Relaxed point defects in Mg7Ru2Rb3F27N6H24 (R-3)

Each is one defect in a periodic cell, named by the atoms that it adds and removes. Nearby atoms may have rearranged, and its site needn't be the most stable one. Unless it was free, the lattice is the bulk crystal's, which may come from another functional.

N in place of one Rb atom (F27H24Mg7N7Rb2Ru2, charge -2), loosely relaxed in r2SCAN:
69
Lattice="-4.9953 2.8841 7.0682 -4.9953 -2.8841 -7.0682 0 -5.7681 7.0682" pbc="T T T"
Mg -4.999 -2.888 -7.022
Rb -5.001 -2.888 -3.504
H -5.883 -5.238 -1.317
F -4.26 -4.376 -1.267
F -6.671 -2.781 -1.276
H -2.533 -2.481 -1.299
F -4.095 -1.489 -1.263
H -6.608 -0.938 -1.325
H -3.9 -5.996 0.347
H -8.258 -2.298 0.343
H -2.836 -0.349 0.343
Ru -5.024 -2.866 0.431
F -6.306 -4.794 0.982
H -3.18 -4.622 1.037
H -7.419 -3.605 1.023
F -2.698 -3.104 0.994
F -5.95 -0.75 0.97
H -4.391 -0.408 1.023
F -5.93 -7.349 1.21
N -3.422 -5.627 1.173
N -8.168 -2.898 1.168
F -0.677 -1.469 1.204
N -3.399 -0.128 1.169
F -8.388 0.142 1.203
H -4.031 -5.717 1.994
N -5.021 -2.866 2.023
H -7.934 -2.327 1.99
H -3.025 -0.625 1.986
Mg -6.718 -5.896 2.436
Mg -1.532 -2.872 2.438
Mg -6.747 0.112 2.433
F -5.002 -5.829 3.475
F -7.548 -1.418 3.464
F -2.453 -1.414 3.47
F -2.537 -7.175 3.592
F -7.553 -4.399 3.588
F -2.409 -4.341 3.595
F -9.945 -2.878 3.588
F -5.045 0.086 3.594
F -2.526 1.394 3.584
Mg -3.365 -5.757 4.69
Mg -8.307 -2.867 4.689
Mg -3.34 -0.033 4.683
H -7.139 -5.273 5.01
H -1.852 -3.542 5.017
H -6.025 0.165 5.022
N -6.694 -5.686 5.836
N -1.726 -2.944 5.841
F -4.023 -1.454 5.848
F -1.691 -5.82 5.941
H -5.76 -5.269 5.943
F -4.246 -4.449 5.854
F -9.196 -4.29 5.94
F -6.739 -2.756 5.859
H -2.56 -2.349 5.936
N -6.596 -0.022 5.853
F -4.121 1.444 5.94
H -6.692 -1.041 5.957
H -7.235 -5.503 6.685
H -1.615 -3.496 6.695
H -6.165 0.358 6.699
Ru -5.001 -2.88 7.102
H -3.354 -4.879 8.392
H -7.551 -3.283 8.383
F -3.436 -3.19 8.441
F -5.505 -1.375 8.446
H -4.073 -0.494 8.386
F -6.06 -4.063 8.452
Rb -5 -2.884 10.721

N in place of one Rb atom (F27H24Mg7N7Rb2Ru2, charge -4), loosely relaxed in r2SCAN:
69
Lattice="-4.9953 2.8841 7.0682 -4.9953 -2.8841 -7.0682 0 -5.7681 7.0682" pbc="T T T"
Mg -4.987 -2.925 -6.756
N -4.763 -3.436 -4.683
F -2.514 -1.459 -3.484
H -2.655 -2.843 -1.575
H -5.856 -5.173 -1.397
H -6.309 -1.043 -1.397
F -6.636 -2.805 -1.311
F -4.17 -4.493 -1.214
F -4.061 -1.475 -1.207
Ru -4.975 -2.948 -0.006
H -8.047 -2.391 0.31
H -3.677 -6.069 0.366
H -2.872 -0.359 0.531
F -1.409 -1.561 0.678
F -5.963 -7.062 0.995
N -3.228 -5.732 1.224
H -3.134 -4.692 1.222
N -8.18 -2.822 1.216
F -5.729 -1.42 1.19
H -4.456 -0.448 1.167
N -3.517 0.012 1.236
F -5.797 -4.418 1.297
F -3.371 -3.078 1.268
H -7.364 -3.395 1.383
H -3.809 -5.986 2.029
H -9.251 -1.415 2.087
H -3.135 -0.216 2.157
Mg -6.588 -5.868 2.408
Mg -1.104 -2.014 2.531
Mg -7.833 -0.185 2.583
F -7.517 -7.167 3.54
F -4.928 -5.804 3.509
Rb -4.919 -2.855 3.516
F -2.578 -1.316 3.54
F -7.428 -4.447 3.63
F -2.548 -4.384 3.712
F -7.339 -1.623 3.742
F -4.916 0.059 3.727
Mg -3.287 -5.841 4.739
Mg -8.348 -2.992 4.698
Mg -3.297 0.139 4.762
H -6.957 -5.41 5.02
H -1.9 -3.462 5.037
H -6.044 0.012 4.989
N -6.472 -5.813 5.825
N -1.701 -2.85 5.848
F -4.025 -1.39 5.809
N -6.696 -0.183 5.767
F -1.673 -5.724 5.88
H -5.581 -5.322 5.941
F -4.146 -4.421 5.888
F -9.186 -4.298 5.934
F -6.689 -2.962 5.895
H -2.507 -2.234 6.003
H -6.644 -1.178 5.99
F -4.133 1.515 5.96
H -6.485 0.394 6.617
H -7.057 -5.672 6.693
H -1.514 -3.432 6.683
Ru -4.937 -2.826 7.083
F -7.937 -5.447 7.815
H -3.608 -4.741 8.222
H -3.976 -0.568 8.193
F -5.794 -4.164 8.346
F -5.727 -1.341 8.281
H -7.304 -3.313 8.366
F -3.267 -2.894 8.371
Rb -5.062 -2.91 10.654
F -5.012 -0.215 10.757

N in place of one Mg atom (F27H24Mg6N7Rb3Ru2, charge -1, atomic moments summing to 1.5 μB), loosely relaxed in r2SCAN:
69
Lattice="-4.9953 2.8841 7.0682 -4.9953 -2.8841 -7.0682 0 -5.7681 7.0682" pbc="T T T"
Rb -4.953 -2.763 -3.649
F -6.703 -2.742 -1.352
H -6.611 -0.907 -1.407
F -4.279 -4.296 -1.281
F -4.006 -1.379 -1.278
H -2.606 -2.444 -1.248
H -5.979 -5.04 -1.042
Ru -4.999 -2.78 -0.048
H -2.67 -0.203 0.297
H -8.278 -2.41 0.395
H -4.048 -6.248 0.5
H -3.421 -4.743 0.895
H -4.23 -0.347 0.919
F -5.74 -7.453 0.97
F -5.902 -4.196 1.114
F -0.773 -1.545 1.104
F -8.251 -0.074 1.088
N -3.295 0.046 1.071
N -3.506 -5.719 1.189
H -7.383 -3.621 1.192
N -8.241 -3.018 1.215
F -3.301 -2.866 1.234
F -5.767 -1.285 1.227
H -2.926 -0.359 1.937
H -4.009 -5.75 2.108
H -8.197 -2.431 2.055
Mg -1.663 -2.823 2.379
Mg -6.7 0.004 2.379
N -6.819 -6.266 2.796
F -2.525 -1.317 3.436
Rb -5.121 -3.029 3.488
F -0.07 -2.785 3.537
F -7.568 -1.423 3.479
F -7.392 1.44 3.535
F -4.641 -5.717 3.559
F -5.019 0.005 3.585
F -7.634 -4.195 3.743
F -2.383 -4.194 3.661
Mg -3.147 -5.738 4.699
Mg -8.484 -2.841 4.736
Mg -3.418 -0.137 4.754
H -7.063 -5.157 5.003
H -6.123 0.184 5.084
H -1.806 -3.385 5.23
N -6.614 -5.659 5.8
F -4.165 -1.484 5.842
F -4.084 1.374 5.832
F -1.579 -5.882 5.856
H -5.645 -5.32 5.885
F -4.165 -4.407 5.866
F -9.207 -4.336 5.89
F -6.88 -2.736 5.873
N -6.687 -0.021 5.914
H -6.804 -1.042 5.992
N -1.657 -2.921 6.133
H -2.544 -2.565 6.497
H -7.126 -5.465 6.667
H -6.227 0.35 6.754
H -1.286 -3.584 6.851
Ru -5.137 -2.903 7.023
Mg -4.896 2.762 6.984
H -3.335 -4.686 8.193
F -3.493 -3.012 8.186
F -5.997 -4.32 8.307
H -7.57 -3.257 8.334
F -5.886 -1.388 8.308
H -4.092 -0.711 8.308
F -2.637 -4.35 10.529
Rb -4.963 -2.81 10.557

N in place of one Mg atom (F27H24Mg6N7Rb3Ru2, charge -3), loosely relaxed in r2SCAN:
69
Lattice="-4.9953 2.8841 7.0682 -4.9953 -2.8841 -7.0682 0 -5.7681 7.0682" pbc="T T T"
Rb -4.978 -2.857 -3.826
F -2.518 -1.457 -3.48
H -6.656 -1.211 -1.451
F -4.212 -4.337 -1.362
F -6.618 -2.986 -1.38
H -2.515 -2.275 -1.358
H -5.733 -5.336 -1.251
F -4.166 -1.498 -1.322
H -4.485 -7.535 -0.266
H -6.938 -0.347 -0.059
Ru -5.006 -2.923 -0.025
H -1.48 -2.264 -0.034
H -2.729 0.037 0.108
H -3.444 -4.898 0.772
N -8.428 -2.764 1.026
H -4.136 -0.473 0.954
N -3.227 -0.004 1.023
H -7.563 -3.315 1.055
F -3.33 -2.867 1.249
F -5.712 -1.381 1.248
F -6.115 -7.093 1.295
N -3.575 -5.772 1.268
F -6.047 -4.261 1.255
F -0.982 -1.61 1.33
F -8.091 -0.166 1.316
H -8.29 -1.846 1.48
H -2.617 -0.535 1.648
H -3.921 -5.534 2.187
Mg -1.696 -2.972 2.448
Mg -6.734 -5.753 2.472
Mg -6.622 0.032 2.461
F -7.511 -4.289 3.536
Rb -4.993 -2.908 3.465
F -0.008 -2.9 3.545
F -2.503 -1.495 3.485
F -7.502 -1.443 3.494
F -4.973 -0.074 3.502
F -5.126 -5.756 3.644
F -2.533 -4.291 3.631
F -2.53 1.391 3.556
Mg -3.426 -5.77 4.647
Mg -8.311 -2.845 4.63
Mg -3.298 -0.118 4.575
H -1.695 -3.776 5.442
H -5.829 0.668 5.547
F -6.382 -2.284 5.632
H -7.864 -5.721 5.723
H -6.148 -5.386 5.736
F -4.135 1.096 5.737
F -1.906 -5.705 5.784
F -4.319 -4.404 5.803
F -3.902 -1.548 5.829
N -9.089 -4.598 5.861
N -6.872 -6.058 5.988
H -6.566 -0.765 5.997
N -1.554 -3.004 6.096
H -2.395 -2.417 6.114
N -6.616 0.269 6.065
F -7.821 -3.86 6.251
H -1.35 -3.443 7.032
Ru -4.98 -2.859 7.081
H -3.714 0.363 7.123
H -3.336 -4.812 8.432
F -5.842 -4.326 8.354
H -7.656 -3.314 8.437
F -5.75 -1.403 8.391
F -3.413 -2.991 8.48
H -4.198 -0.399 8.53
Rb -5.073 -2.948 10.707

N in place of one Mg atom (F27H24Mg6N7Rb3Ru2, charge -2, atomic moments summing to 0.7 μB), loosely relaxed in r2SCAN:
69
Lattice="-4.9953 2.8841 7.0682 -4.9953 -2.8841 -7.0682 0 -5.7681 7.0682" pbc="T T T"
Rb -5.012 -2.704 -3.612
F -5.094 -5.612 -3.505
F -4.255 -4.29 -1.279
F -6.71 -2.915 -1.3
H -2.59 -2.433 -1.267
F -3.973 -1.392 -1.275
H -6.044 -4.993 -1.022
H -6.378 -0.848 -0.803
Mg -9.878 -0.116 -0.073
Ru -5.007 -2.781 -0.032
H -2.666 -0.171 0.296
H -8.28 -2.389 0.359
H -4.114 -6.292 0.574
H -3.453 -4.773 0.823
H -4.242 -0.298 0.866
F -5.724 -7.433 0.963
F -5.882 -4.19 1.122
F -0.788 -1.54 1.114
N -3.304 0.067 1.061
N -3.509 -5.729 1.179
H -7.377 -3.588 1.178
N -8.239 -2.993 1.181
F -3.279 -2.852 1.237
F -8.312 -0.066 1.164
F -5.764 -1.326 1.309
H -2.97 -0.369 1.924
H -8.211 -2.426 2.034
H -3.955 -5.707 2.134
Mg -1.665 -2.82 2.397
Mg -6.721 0.019 2.377
N -6.925 -6.173 3.16
F -2.657 1.184 3.424
F -4.593 -5.688 3.52
F -7.701 -4.013 3.518
Rb -5.137 -3.014 3.53
F -2.576 -1.383 3.453
F -7.605 -1.335 3.517
F -5.05 -0.004 3.613
F -2.34 -4.212 3.664
H -6.821 -5.906 4.206
Mg -3.141 -5.724 4.714
Mg -8.478 -2.833 4.721
Mg -3.398 -0.117 4.762
H -6.104 0.166 5.078
H -1.816 -3.369 5.252
N -6.584 -5.728 5.818
F -4.069 -4.338 5.848
F -4.191 -1.462 5.823
F -1.56 -5.879 5.858
H -5.737 -5.171 5.889
F -9.216 -4.326 5.861
F -6.889 -2.714 5.867
N -6.677 -0.019 5.909
F -4.118 1.348 5.873
H -6.806 -1.039 5.993
N -1.663 -2.916 6.158
H -7.288 -5.269 6.383
H -2.555 -2.619 6.56
H -6.219 0.356 6.748
H -1.249 -3.575 6.858
Ru -5.129 -2.912 7.032
H -3.32 -4.664 8.221
F -3.478 -3.01 8.177
H -7.57 -3.265 8.278
F -5.901 -1.389 8.326
H -4.076 -0.704 8.27
F -5.981 -4.302 8.359
F -7.387 -4.297 10.613
Rb -4.911 -2.814 10.556

N in place of one Ru atom (F27H24Mg7N7Rb3Ru, charge -1), loosely relaxed in r2SCAN:
69
Lattice="-4.9953 2.8841 7.0682 -4.9953 -2.8841 -7.0682 0 -5.7681 7.0682" pbc="T T T"
Rb -4.943 -2.901 -3.475
F -4.136 -4.592 -1.362
F -3.953 -1.319 -1.359
F -6.738 -3.063 -1.274
H -5.646 -5.217 -1.18
H -2.723 -2.33 -1.18
H -6.101 -1.294 -0.767
N -5.708 -2.36 -0.491
Mg -9.979 -0.02 0.017
H -3.889 -5.722 0.203
H -2.986 -0.441 0.219
H -8.326 -2.333 0.344
N -3.437 -5.52 1.098
H -3.296 -4.475 1.143
H -7.317 -3.534 1.097
H -4.383 -0.554 1.143
N -3.417 -0.157 1.102
F -5.91 -7.299 1.196
N -8.163 -2.909 1.175
F -0.747 -1.477 1.18
F -8.389 0.077 1.221
F -6.08 -4.53 1.263
F -3.074 -2.925 1.321
F -5.851 -1.185 1.375
H -4.041 -5.807 1.874
H -2.871 -0.531 1.882
H -8.024 -2.291 1.986
Mg -6.681 -5.885 2.418
Mg -1.56 -2.83 2.421
Mg -6.783 0.096 2.384
Rb -5.01 -2.917 3.291
F -2.487 -7.105 3.464
F -4.941 -5.783 3.456
F -7.525 -4.43 3.528
F -7.534 -1.473 3.468
F -2.489 -1.356 3.526
F -2.553 1.387 3.538
F -2.386 -4.25 3.615
F -5.142 0.057 3.626
Mg -3.263 -5.693 4.624
Mg -8.304 -3.024 4.641
Mg -3.48 0.029 4.61
H -7.169 -5.796 5.082
H -6.255 0.122 5.139
H -1.673 -3.475 5.151
H -5.854 -5.142 5.797
F -4.141 -4.278 5.79
F -6.611 -2.792 5.784
F -4.057 -1.464 5.824
N -6.626 -5.782 5.936
F -1.63 -5.779 5.881
F -9.176 -4.398 5.881
F -4.141 1.363 5.931
N -1.529 -2.895 5.981
N -6.835 0.003 5.974
H -2.337 -2.285 6.096
H -7.081 -0.983 6.073
H -7.224 -5.415 6.669
H -1.436 -3.491 6.812
H -6.331 0.332 6.802
Ru -4.983 -2.872 7.025
H -3.432 -4.903 8.224
H -7.543 -3.137 8.229
F -5.932 -4.197 8.26
F -3.388 -3.064 8.282
F -5.696 -1.419 8.268
H -4.009 -0.587 8.4
F -4.936 -0.072 10.542
Rb -4.995 -2.898 10.628

N in place of one Ru atom (F27H24Mg7N7Rb3Ru, charge -3), loosely relaxed in r2SCAN:
69
Lattice="-4.9953 2.8841 7.0682 -4.9953 -2.8841 -7.0682 0 -5.7681 7.0682" pbc="T T T"
Rb -4.923 -2.884 -3.399
F -6.842 -2.996 -1.58
F -3.997 -4.579 -1.319
F -3.812 -1.284 -1.307
H -2.64 -2.247 -1.153
H -5.91 -4.787 -0.66
H -5.862 -1.724 -0.541
N -5.923 -2.756 -0.395
Mg -0.012 -0.003 -0.006
H -3.794 -5.707 0.172
H -3.208 -0.474 0.151
H -6.68 -2.862 0.334
N -3.383 -5.557 1.098
N -8.231 -2.946 1.078
N -3.459 -0.105 1.074
F -5.909 -7.324 1.203
H -3.268 -4.516 1.182
F -0.818 -1.424 1.181
F -8.427 0.076 1.23
F -3.142 -2.924 1.293
H -4.431 -0.475 1.257
F -5.808 -4.643 1.406
F -5.757 -1.172 1.466
H -4.037 -5.866 1.82
H -2.828 -0.472 1.788
H -8.136 -2.482 1.974
Mg -6.682 -5.896 2.436
Mg -1.599 -2.834 2.377
Mg -6.812 0.069 2.377
Rb -5.027 -2.936 3.348
F -2.558 -1.361 3.434
F -2.51 -7.11 3.461
F -4.943 -5.861 3.532
F -7.545 -4.441 3.532
F -7.545 -1.46 3.495
F -2.634 1.39 3.475
F -2.435 -4.241 3.557
F -0.052 -2.907 3.594
F -5.205 0.095 3.649
Mg -3.243 -5.653 4.636
Mg -8.293 -3.028 4.642
Mg -3.546 0.056 4.605
H -7.073 -5.812 5.097
H -6.239 0.035 5.136
H -1.191 -3.015 5.182
F -6.633 -2.855 5.723
F -4.132 -1.463 5.71
F -1.592 -5.658 5.843
F -4.084 -4.263 5.757
F -4.277 1.434 5.85
H -5.851 -5.165 5.947
F -9.186 -4.375 5.878
N -6.564 -5.884 5.968
H -2.495 -2.385 6.034
H -7.231 -0.974 6.03
N -6.825 -0.035 5.971
N -1.517 -2.687 6.093
H -7.222 -5.629 6.696
H -1.424 -3.435 6.789
H -6.277 0.169 6.805
Ru -5.009 -2.872 7.026
H -3.896 0.471 7.598
H -3.432 -4.85 8.143
H -7.484 -3.164 8.244
F -5.967 -4.234 8.319
F -3.335 -3.041 8.306
F -5.832 -1.419 8.298
H -3.635 -0.976 8.301
Rb -5.036 -2.86 10.581

N in place of one Ru atom (F27H24Mg7N7Rb3Ru, charge -2, atomic moments summing to 0.7 μB), loosely relaxed in r2SCAN:
69
Lattice="-4.9953 2.8841 7.0682 -4.9953 -2.8841 -7.0682 0 -5.7681 7.0682" pbc="T T T"
Rb -4.912 -2.871 -3.454
F -6.775 -3.131 -1.407
F -4.202 -4.586 -1.346
F -3.875 -1.334 -1.333
H -5.716 -5.21 -1.157
H -2.705 -2.382 -1.158
H -6.104 -1.47 -0.701
N -5.842 -2.486 -0.435
Mg -9.966 -0.014 0.009
H -3.877 -5.633 0.179
H -3.1 -0.461 0.175
H -8.313 -2.361 0.32
N -3.412 -5.506 1.082
H -7.31 -3.545 1.091
N -3.447 -0.129 1.077
F -5.891 -7.308 1.201
H -3.267 -4.467 1.173
N -8.169 -2.94 1.155
F -0.742 -1.462 1.181
H -4.414 -0.521 1.19
F -8.398 0.064 1.23
F -6.056 -4.537 1.29
F -3.107 -2.927 1.309
F -5.799 -1.165 1.438
H -4.02 -5.821 1.843
H -2.859 -0.494 1.83
H -8.057 -2.32 1.968
Mg -6.68 -5.896 2.424
Mg -1.568 -2.823 2.402
Mg -6.788 0.106 2.387
Rb -5.016 -2.913 3.335
F -2.495 -7.106 3.469
F -4.934 -5.8 3.451
F -7.535 -4.419 3.534
F -7.565 -1.465 3.463
F -2.501 -1.356 3.465
F -2.547 1.375 3.525
F -2.377 -4.253 3.603
F -5.154 0.1 3.653
Mg -3.251 -5.704 4.635
Mg -3.472 0.031 4.606
Mg -8.32 -3.001 4.651
H -7.116 -5.609 5.098
H -6.213 0.184 5.147
H -1.702 -3.496 5.163
F -4.095 -4.301 5.745
F -6.67 -2.759 5.748
F -4.074 -1.448 5.76
F -1.58 -5.764 5.862
H -5.774 -5.173 5.911
F -9.171 -4.391 5.875
F -4.129 1.371 5.938
N -6.602 -5.76 5.955
N -1.583 -2.909 5.992
H -6.939 -1.017 6.032
N -6.787 -0.005 5.974
H -2.413 -2.321 6.086
H -7.181 -5.407 6.707
H -1.489 -3.501 6.823
H -6.301 0.328 6.81
Ru -4.972 -2.876 7.031
H -3.445 -4.871 8.165
H -7.522 -3.139 8.172
F -5.979 -4.201 8.323
F -3.345 -3.082 8.331
F -5.707 -1.365 8.317
H -4.016 -0.63 8.347
Rb -4.993 -2.881 10.606
F -4.951 -0.037 10.553

N in place of one H atom (F27H23Mg7N7Rb3Ru2, charge +2), loosely relaxed in r2SCAN:
69
Lattice="-4.9953 2.8841 7.0682 -4.9953 -2.8841 -7.0682 0 -5.7681 7.0682" pbc="T T T"
Rb -4.963 -2.866 -3.609
F -7.471 -1.455 -3.477
F -4.502 -4.525 -1.554
H -5.912 -5.28 -1.4
H -2.419 -2.404 -1.351
H -6.457 -1.111 -1.093
F -3.953 -1.731 -1.041
F -6.323 -2.908 -0.931
Mg -0.026 -0.031 0.019
H -3.914 -6.26 0.165
Ru -4.651 -3.169 0.193
H -8.496 -2.271 0.348
H -2.784 -0.129 0.342
N -3.361 -4.314 0.512
N -3.518 -5.649 0.942
H -7.491 -3.473 0.941
F -0.838 -1.495 1.144
H -4.25 -0.369 1.129
F -8.307 0.055 1.136
F -5.888 -7.192 1.156
N -8.275 -2.859 1.162
F -5.765 -1.428 1.184
N -3.34 0.106 1.173
F -5.821 -4.377 1.31
F -3.48 -2.304 1.664
H -4.113 -5.703 1.798
H -8.017 -2.271 1.965
H -2.856 -0.244 2
Mg -6.7 -0.036 2.372
Mg -6.638 -5.856 2.461
Mg -1.7 -2.755 2.47
F -4.897 -5.799 3.494
F -2.511 -4.296 3.532
F -7.524 -1.521 3.483
F -7.479 1.415 3.511
F -7.47 -4.443 3.605
F -5.017 -0.002 3.552
Rb -5.072 -2.886 3.667
F -2.387 -1.35 3.725
Mg -3.235 -5.802 4.608
Mg -8.426 -2.995 4.556
Mg -3.358 0.043 4.67
H -5.943 0.118 5.014
H -7.091 -5.573 5.108
H -1.952 -3.565 5.087
N -6.526 -0.013 5.849
F -1.714 -5.812 5.902
F -9.174 -4.306 5.947
N -1.751 -2.962 5.89
F -4.111 -1.439 5.939
F -4.077 1.404 5.937
N -6.644 -5.869 5.98
F -4.233 -4.362 5.955
F -6.691 -2.85 5.971
H -2.548 -2.339 6.03
H -6.703 -1.009 5.978
H -5.762 -5.364 6.094
H -1.571 -3.528 6.727
H -6.068 0.375 6.683
H -7.269 -5.669 6.776
Ru -5.02 -2.88 7.086
H -7.576 -3.141 8.245
F -5.81 -1.487 8.209
H -3.437 -4.65 8.304
F -5.943 -4.242 8.264
F -3.375 -2.878 8.269
H -4.106 -0.516 8.486
F -4.993 -0.142 10.443
Rb -5.016 -2.926 10.659

N in place of one H atom (F27H23Mg7N7Rb3Ru2, charge -2), loosely relaxed in r2SCAN:
69
Lattice="-4.9953 2.8841 7.0682 -4.9953 -2.8841 -7.0682 0 -5.7681 7.0682" pbc="T T T"
Rb -5.032 -2.929 -3.496
F -4.406 -4.57 -1.437
F -6.793 -2.717 -1.256
F -4.186 -1.42 -1.309
H -5.893 -5.172 -1.225
H -6.605 -1.139 -1.168
H -2.463 -2.912 -0.766
Mg -0.026 -0.046 0.018
Ru -4.045 -3.124 0.08
H -3.906 -6.074 0.179
H -8.129 -2.375 0.248
H -2.908 -0.112 0.265
N -3.443 -5.757 1.038
H -4.408 -0.317 1.01
N -3.519 0.217 1.018
H -7.348 -3.558 1.14
N -8.167 -2.899 1.123
F -5.925 -7.299 1.178
N -3.283 -4.284 1.154
F -0.696 -1.49 1.184
F -5.881 -1.195 1.238
F -8.37 0.077 1.188
F -6.138 -4.518 1.319
F -3.261 -1.992 1.629
H -4.016 -6.033 1.847
H -8.088 -2.253 1.91
H -3.057 0.012 1.898
Mg -6.712 -5.897 2.427
Mg -1.718 -2.915 2.37
Mg -6.737 0.018 2.399
F -4.96 -5.861 3.447
Rb -5.044 -2.934 3.401
F -7.555 -1.493 3.484
F -5.016 0.025 3.539
F -7.491 1.424 3.543
F -2.568 1.365 3.472
F -7.537 -4.493 3.652
F -2.418 -4.332 3.759
F -2.354 -1.469 3.762
Mg -8.392 -2.988 4.623
Mg -3.321 -5.833 4.689
Mg -3.334 -0.015 4.681
H -6.166 0.308 5.003
H -7.148 -5.467 5.15
H -1.873 -3.484 5.167
F -4.294 -4.426 5.76
F -6.76 -2.926 5.77
F -4.071 -1.487 5.817
F -1.707 -5.845 5.946
F -9.241 -4.382 5.881
H -6.151 -1.074 5.926
N -6.361 -0.078 5.921
F -4.14 1.485 5.871
N -6.675 -5.862 5.967
H -5.741 -5.448 6.028
N -1.724 -2.892 5.994
H -2.551 -2.3 6.11
H -5.804 0.389 6.634
H -7.213 -5.64 6.808
H -1.561 -3.46 6.828
Ru -5.051 -2.893 7.031
H -3.663 -4.543 8.006
H -7.523 -3.339 8.182
F -6.024 -4.236 8.326
F -3.406 -2.901 8.339
F -5.626 -1.362 8.309
H -4.062 -0.523 8.267
F -4.982 -0.111 10.514
Rb -5.043 -2.908 10.621

N in place of one H atom (F27H23Mg7N7Rb3Ru2, charge -1, atomic moments summing to 1 μB), loosely relaxed in r2SCAN:
69
Lattice="-4.9953 2.8841 7.0682 -4.9953 -2.8841 -7.0682 0 -5.7681 7.0682" pbc="T T T"
Rb -5.025 -2.929 -3.531
F -4.402 -4.563 -1.418
H -2.429 -2.473 -1.423
H -5.94 -5.183 -1.282
F -4.023 -1.571 -1.28
F -6.731 -2.723 -1.239
H -6.563 -1.15 -1.157
H -3.901 -6.139 0.2
Ru -4.213 -3.22 0.213
H -8.252 -2.292 0.287
H -2.862 -0.115 0.314
N -3.423 -5.801 1.05
H -7.348 -3.48 1.041
N -3.221 -4.357 1.119
N -8.183 -2.873 1.124
F -0.759 -1.506 1.136
H -4.354 -0.355 1.063
N -3.481 0.201 1.066
F -5.9 -7.276 1.154
F -6.012 -4.469 1.235
F -8.356 0.05 1.175
F -5.821 -1.259 1.251
F -3.287 -2.094 1.652
H -3.993 -6.044 1.877
H -8.072 -2.275 1.946
H -3.01 0.042 1.954
Mg -6.679 -5.857 2.386
Mg -1.673 -2.894 2.424
Mg -6.716 -0.004 2.396
F -4.936 -5.85 3.446
Rb -5.032 -2.91 3.532
F -7.543 -1.492 3.505
F -7.491 1.418 3.532
F -2.534 1.393 3.471
F -7.483 -4.458 3.624
F -5.019 0.015 3.602
F -2.433 -4.327 3.724
F -2.357 -1.459 3.753
Mg -8.386 -3 4.626
Mg -3.311 -5.833 4.686
Mg -3.286 0.006 4.702
H -7.111 -5.497 5.132
H -1.934 -3.492 5.143
H -5.88 0.096 5.085
F -4.28 -4.46 5.801
F -6.788 -2.842 5.83
F -4.123 -1.415 5.843
F -1.705 -5.845 5.935
F -9.215 -4.375 5.888
N -6.529 -0.037 5.874
F -4.155 1.456 5.882
N -6.654 -5.873 5.967
N -1.76 -2.9 5.965
H -6.656 -1.046 6.017
H -5.735 -5.428 6.057
H -2.581 -2.306 6.111
H -6.144 0.398 6.727
H -7.223 -5.658 6.791
H -1.573 -3.474 6.791
Ru -5.039 -2.871 7.048
Mg -5.016 2.839 7.072
H -3.658 -4.567 8.026
H -7.504 -3.401 8.197
F -6.009 -4.252 8.324
F -3.355 -2.871 8.315
F -5.603 -1.323 8.308
H -4.048 -0.544 8.289
F -4.969 -0.093 10.532
Rb -5.02 -2.912 10.613

Rb in place of one F atom (F26H24Mg7N6Rb4Ru2, charge +2), loosely relaxed in r2SCAN:
69
Lattice="-4.9953 2.8841 7.0682 -4.9953 -2.8841 -7.0682 0 -5.7681 7.0682" pbc="T T T"
F -2.541 -1.443 -3.527
Rb -4.937 -2.973 -3.333
H -2.568 -2.512 -1.288
F -6.714 -2.841 -1.229
F -4.063 -1.462 -1.188
H -6.586 -1.001 -1.238
H -5.964 -5.329 -1.051
F -4.293 -4.477 -1.084
Ru -5.031 -2.905 0.073
H -8.214 -2.426 0.247
H -3.084 -0.406 0.273
H -3.562 -6.141 0.366
H -3.116 -4.661 1.026
Rb -5.886 -7.236 1.115
H -7.464 -3.573 1.128
N -8.262 -2.926 1.137
F -0.748 -1.418 1.089
N -3.18 -5.675 1.197
F -3.252 -2.93 1.226
H -4.467 -0.586 1.175
N -3.534 -0.137 1.152
F -8.399 0.005 1.155
F -5.936 -4.421 1.335
F -5.912 -1.377 1.258
H -8.166 -2.285 1.935
H -3.746 -5.802 2.042
H -3.009 -0.5 1.957
Mg -1.607 -2.844 2.349
Mg -6.745 0 2.441
Mg -6.833 -5.46 2.761
F -7.406 -7.199 3.436
F -2.463 -1.363 3.383
F -5.007 -5.8 3.472
F -7.571 -1.473 3.536
F -5.04 0.007 3.534
F -2.472 -4.305 3.554
Rb -4.989 -2.85 3.576
F -0.047 -2.871 3.581
F -7.632 -4.257 3.838
Mg -3.296 -0.018 4.529
Mg -3.258 -5.785 4.688
H -1.84 -3.292 4.837
Mg -8.444 -2.839 4.789
H -6.047 0.114 5.077
H -7.133 -5.244 5.318
F -3.973 1.333 5.649
N -1.889 -2.817 5.749
H -2.591 -2.058 5.72
F -4.097 -1.398 5.808
F -1.581 -5.82 5.942
F -4.128 -4.442 5.874
F -6.738 -2.822 5.916
N -6.644 -0.074 5.892
N -6.586 -5.757 6.014
H -5.627 -5.382 6.02
F -9.216 -4.374 6.035
H -6.735 -1.097 5.986
H -2.293 -3.485 6.396
H -6.22 0.297 6.745
Mg -4.746 2.49 6.778
H -7.008 -5.589 6.931
Ru -4.973 -2.873 7.072
H -3.68 -4.891 8.275
F -5.903 -4.329 8.329
F -5.729 -1.329 8.289
H -4.155 -0.56 8.258
H -7.243 -3.199 8.42
F -3.215 -2.938 8.365
Rb -5.063 -2.871 10.572
